Relaxed structures from a DFT study of Ta(CH2)(CH3) adsorbed on Si-terminated TaSi2(10-12)

They can include metastable forms and reference structures, such as a clean host or a free molecule. Learned potentials proposed many of the starting structures, and made any amorphous part.

A slab (C2H5Si60Ta28), relaxed in rev-vdW-DF2 with the first 45 atoms held:
95
Lattice="14.3049 0 0 -4.6427 10.6756 0 0 0 25" pbc="T T F"
Si 10.787 1.638 6
Si 6.519 2.264 6.038
Si -0.298 5.197 6
Si 9.74 5.822 6.038
Si 2.923 8.755 6
Si -1.344 9.381 6.038
Si 13.721 0.529 6.488
Si 2.636 4.087 6.488
Si 5.857 7.646 6.488
Ta 8.317 0.564 6.88
Si 4.068 1.101 6.86
Ta 11.538 4.123 6.88
Si 7.289 4.66 6.86
Ta 0.454 7.681 6.88
Si 10.509 8.218 6.86
Ta 0.257 3.004 7.31
Ta 3.478 6.563 7.31
Ta 6.698 10.121 7.31
Ta 1.67 0.107 7.74
Ta 4.891 3.665 7.74
Ta 8.112 7.224 7.74
Si 9.069 3.049 7.759
Si -2.015 6.607 7.759
Si 1.205 10.166 7.759
Si 12.182 1.921 8.132
Si 1.098 5.48 8.132
Si 4.319 9.038 8.132
Si 6.761 2.045 8.581
Si 2.493 2.671 8.62
Si 9.981 5.604 8.581
Si 5.714 6.229 8.62
Si -1.103 9.162 8.581
Si 8.935 9.788 8.62
Si 9.695 0.936 9.069
Si -1.389 4.494 9.069
Si 1.831 8.053 9.069
Si 0.042 1.508 9.442
Si 3.263 5.067 9.442
Si 6.483 8.625 9.442
Ta 4.291 0.971 9.461
Ta 7.512 4.53 9.461
Ta 10.733 8.088 9.461
Ta 10.536 3.411 9.891
Ta -0.548 6.97 9.891
Ta 2.672 10.528 9.891
Si 5.042 3.438 10.313
Ta 0.865 4.049 10.303
Si 8.249 6.986 10.31
Ta 4.075 7.632 10.311
Si -2.818 10.566 10.308
Ta 11.95 0.519 10.354
Si 8.161 2.332 10.702
Si 11.375 5.867 10.717
Si 0.312 9.45 10.707
Si 9.196 9.551 11.146
Si 2.709 2.451 11.241
Si 12.783 3.098 11.195
Si 1.702 6.643 11.174
Si 4.924 10.223 11.206
Si 5.911 6.007 11.254
Si 5.637 1.36 11.728
Si 8.889 4.916 11.735
Si -2.193 8.48 11.675
Ta 0.303 1.404 12.012
Ta 3.487 4.955 12.028
Si -0.729 5.454 11.984
Ta 6.717 8.519 12.029
Si 10.348 1.927 12.172
Si 2.522 9.047 12.199
Ta 3.308 0.23 12.391
Ta 6.55 3.788 12.386
Ta 9.736 7.364 12.399
Ta 0.042 8.005 12.832
Ta 7.896 0.918 12.856
Ta 11.22 4.51 12.933
Si 4.322 7.383 12.947
Si 1.059 3.882 13.003
Si 7.927 10.583 13.086
Si 4.107 2.674 13.242
Si 7.355 6.223 13.239
Si -3.764 9.801 13.247
Si 12.443 2.204 13.444
Si 8.856 3.317 13.628
Si 1.779 6.235 13.612
Si 4.823 9.713 13.596
Si 0.981 10.418 13.624
Si -2.377 7.003 13.673
Ta -0.604 5.473 14.555
C 12.438 3.549 14.791
H -0.836 3.336 15.179
H 11.742 3.428 15.633
C -0.325 5.69 16.699
H 0.101 6.671 16.965
H 0.355 4.912 17.094
H -1.293 5.585 17.223

A slab (C2H5Si60Ta28), relaxed in rev-vdW-DF2 with the first 45 atoms held:
95
Lattice="14.3049 0 0 -4.6427 10.6756 0 0 0 25" pbc="T T F"
Si 10.787 1.638 6
Si 6.519 2.264 6.038
Si -0.298 5.197 6
Si 9.74 5.822 6.038
Si 2.923 8.755 6
Si -1.344 9.381 6.038
Si 13.721 0.529 6.488
Si 2.636 4.087 6.488
Si 5.857 7.646 6.488
Ta 8.317 0.564 6.88
Si 4.068 1.101 6.86
Ta 11.538 4.123 6.88
Si 7.289 4.66 6.86
Ta 0.454 7.681 6.88
Si 10.509 8.218 6.86
Ta 0.257 3.004 7.31
Ta 3.478 6.563 7.31
Ta 6.698 10.121 7.31
Ta 1.67 0.107 7.74
Ta 4.891 3.665 7.74
Ta 8.112 7.224 7.74
Si 9.069 3.049 7.759
Si -2.015 6.607 7.759
Si 1.205 10.166 7.759
Si 12.182 1.921 8.132
Si 1.098 5.48 8.132
Si 4.319 9.038 8.132
Si 6.761 2.045 8.581
Si 2.493 2.671 8.62
Si 9.981 5.604 8.581
Si 5.714 6.229 8.62
Si -1.103 9.162 8.581
Si 8.935 9.788 8.62
Si 9.695 0.936 9.069
Si -1.389 4.494 9.069
Si 1.831 8.053 9.069
Si 0.042 1.508 9.442
Si 3.263 5.067 9.442
Si 6.483 8.625 9.442
Ta 4.291 0.971 9.461
Ta 7.512 4.53 9.461
Ta 10.733 8.088 9.461
Ta 10.536 3.411 9.891
Ta -0.548 6.97 9.891
Ta 2.672 10.528 9.891
Ta 11.943 0.519 10.312
Si 5.054 3.432 10.312
Ta 0.861 4.09 10.323
Si 8.271 6.998 10.306
Ta 4.087 7.611 10.293
Si -2.835 10.551 10.297
Si 8.168 2.329 10.726
Si 11.4 5.881 10.704
Si 0.289 9.43 10.71
Si 2.705 2.476 11.219
Si 12.777 3.083 11.174
Si 5.936 6.006 11.235
Si 1.69 6.625 11.161
Si 9.147 9.575 11.246
Si 4.927 10.191 11.172
Si 5.659 1.327 11.747
Si 8.865 4.917 11.717
Si -2.208 8.477 11.719
Ta 0.294 1.412 12.022
Ta 3.525 4.982 12.022
Ta 6.736 8.514 12.014
Si 2.472 9.015 11.973
Si 10.381 1.917 12.204
Si -0.685 5.474 12.232
Ta 3.256 0.268 12.388
Ta 6.535 3.79 12.388
Ta 9.768 7.345 12.383
Ta 11.122 4.466 12.845
Si 12.239 0.282 12.944
Ta 7.932 0.847 12.906
Si 4.324 7.454 12.936
Ta 0.095 8.032 12.883
Si 1.137 3.839 12.965
Si 4.082 2.717 13.231
Si 7.342 6.233 13.232
Si -3.735 9.785 13.243
Si 12.771 2.659 13.584
Si 8.858 3.323 13.627
Si 1.786 6.253 13.571
Si -2.221 6.868 13.616
Si 5.05 9.752 13.607
Si 0.557 10.381 13.869
Ta 2.692 8.889 14.515
H 6.907 1.387 14.647
C 6.652 0.291 14.884
H 6.614 0.318 15.988
H 3.82 7.141 16.44
C 3.302 8.113 16.447
H 2.36 7.977 17.019
H 3.935 8.826 17.005
